Relaxed structures: CdS0.8125Se0.1875/Hg0.4375Zn0.5625S0.75Se0.25 on Zn0.125Mg0.875Se(001)

Each layer is strained to the substrate's lattice, and an alloy is one quasirandom cell.

Bulk CdS0.8125Se0.1875, strained in its (001) plane (CdS0.8125Se0.1875), relaxed in r2SCAN+rVV10:
{"group": "Pmm2", "cell": {"a": 8.341, "b": 8.341, "c": 11.851}, "sites": [["Cd", "2e", 0.242, 0, 0.8092], ["Cd", "2e", 0.2492, 0, 0.3142], ["Cd", "2f", 0.2424, 0.5, 0.3094], ["Cd", "2f", 0.2427, 0.5, 0.8081], ["Cd", "2g", 0, 0.2495, 0.0611], ["Cd", "2g", 0, 0.2497, 0.5597], ["Cd", "2h", 0.5, 0.243, 0.5667], ["Cd", "2h", 0.5, 0.2501, 0.0718], ["S", "1a", 0, 0, 0.4373], ["S", "1a", 0, 0, 0.9381], ["S", "1b", 0, 0.5, 0.4379], ["S", "1b", 0, 0.5, 0.9378], ["S", "1c", 0.5, 0, 0.4372], ["S", "4i", 0.2455, 0.2482, 0.1891], ["S", "4i", 0.2464, 0.2491, 0.6859], ["Se", "1c", 0.5, 0, 0.937], ["Se", "1d", 0.5, 0.5, 0.4376], ["Se", "1d", 0.5, 0.5, 0.9369]]}

Bulk Hg0.4375Zn0.5625S0.75Se0.25, strained in its (001) plane (7 Hg, 12 S, 4 Se and 9 Zn atoms), relaxed in r2SCAN+rVV10:
32
Lattice="8.341 0 0 0 8.341 0 0 0 10.6598" pbc="T T T"
Hg 8.225 4.155 0.689
Zn 4.212 0.034 0.795
Zn 8.288 0.032 0.779
Hg 4.282 4.176 0.759
S 2.079 8.224 1.908
S 6.249 0.028 2.062
Se 2.06 4.268 2.179
S 6.28 4.151 2.344
Zn 6.291 6.332 3.333
Zn 6.249 2.011 3.409
Zn 2.042 6.396 3.365
Hg 2.127 1.938 3.452
Se 4.176 6.281 4.64
S 8.331 6.424 4.55
S 8.199 1.946 4.691
S 4.335 2.069 4.779
Hg 8.303 4.226 5.896
Zn 8.299 8.319 5.927
Zn 4.214 0.029 5.952
Zn 4.214 4.143 5.958
S 2.08 0.028 7.013
S 2.21 4.122 7.176
S 6.261 8.22 7.154
S 6.133 4.267 7.322
Hg 2.105 6.297 8.537
Zn 6.227 6.304 8.487
Hg 2.099 2.006 8.637
Hg 6.236 2.001 8.601
Se 8.197 6.393 9.943
Se 4.311 6.405 9.993
S 8.329 1.936 10.087
S 4.177 1.954 10.139

A superlattice of the two layers (24 Cd, 10 Hg, 38 S, 10 Se and 14 Zn atoms), relaxed in r2SCAN:
96
Lattice="8.341 0 0 0 8.341 0 0 0 33.7995" pbc="T T T"
Cd 8.325 4.201 0.683
Cd 8.31 0.001 0.79
Cd 4.193 4.171 0.751
Cd 4.207 0.028 0.863
S 2.067 0.032 2.23
S 2.068 4.157 2.168
S 6.281 4.177 2.219
S 6.282 0.012 2.309
Cd 2.036 6.245 3.629
Cd 2.083 2.113 3.706
Cd 6.259 2.122 3.729
Cd 6.306 6.236 3.698
S 0.008 2.094 5.179
S 4.164 2.094 5.186
S 0.02 6.255 5.179
Se 4.151 6.255 5.2
Cd 0.003 0.004 6.631
Cd 0.003 4.174 6.636
Cd 4.167 0.063 6.726
Cd 4.166 4.115 6.731
S 2.052 0.006 8.149
S 6.287 0.006 8.144
S 2.052 4.164 8.139
S 6.287 4.165 8.134
Cd 2.021 2.092 9.605
Cd 6.317 2.091 9.607
Cd 2.026 6.248 9.597
Cd 6.313 6.249 9.6
S 0.001 2.106 11.133
Se 4.166 2.11 11.131
S 0.001 6.224 11.141
Se 4.167 6.219 11.136
Cd 0.014 0.003 12.55
Cd 0.005 4.154 12.645
Cd 4.151 8.335 12.686
Cd 4.159 4.162 12.788
S 6.293 0.019 14.035
S 2.041 0.006 14.089
S 2.038 4.141 14.209
S 6.296 4.131 14.18
Cd 6.335 6.302 15.502
Cd 2.072 2.025 15.647
Cd 6.259 2.011 15.611
Cd 1.996 6.288 15.584
Se 4.199 6.383 17.026
S 4.181 1.935 17.088
S 8.322 1.916 17.102
S 8.3 6.401 17.095
Hg 4.267 4.133 18.43
Hg 8.243 4.153 18.357
Zn 4.201 0.032 18.463
Zn 8.303 8.332 18.453
S 2.084 8.242 19.617
S 6.247 0.019 19.728
Se 2.06 4.265 19.87
S 6.279 4.147 19.993
Zn 6.287 6.324 21.011
Zn 6.248 2.009 21.083
Zn 2.049 6.398 21.054
Hg 2.121 1.947 21.164
S 8.326 6.419 22.236
Se 4.181 6.276 22.337
S 8.186 1.949 22.385
S 4.342 2.071 22.472
Hg 8.303 4.228 23.602
Zn 8.294 8.316 23.616
Zn 4.214 0.029 23.653
Zn 4.217 4.142 23.669
S 2.076 0.028 24.715
S 2.213 4.12 24.89
S 6.261 8.223 24.858
S 6.133 4.267 25.038
Zn 6.226 6.31 26.199
Hg 6.231 1.998 26.327
Hg 2.11 6.299 26.256
Hg 2.106 1.998 26.358
Se 4.316 6.42 27.719
Se 8.197 6.402 27.657
S 8.331 1.938 27.809
S 4.178 1.946 27.878
Hg 4.284 4.185 29.143
Hg 8.223 4.162 29.07
Zn 4.22 0.031 29.216
Zn 8.285 0.033 29.166
S 2.062 8.221 30.317
S 6.276 0.031 30.487
Se 2.061 4.284 30.554
S 6.28 4.166 30.727
Hg 2.118 1.953 31.83
Zn 6.275 2.037 31.824
Zn 6.33 6.328 31.763
Zn 2.004 6.392 31.777
Se 4.171 6.321 33.018
S 8.335 6.323 33.033
S 4.328 2.056 33.138
S 8.218 2.056 33.12
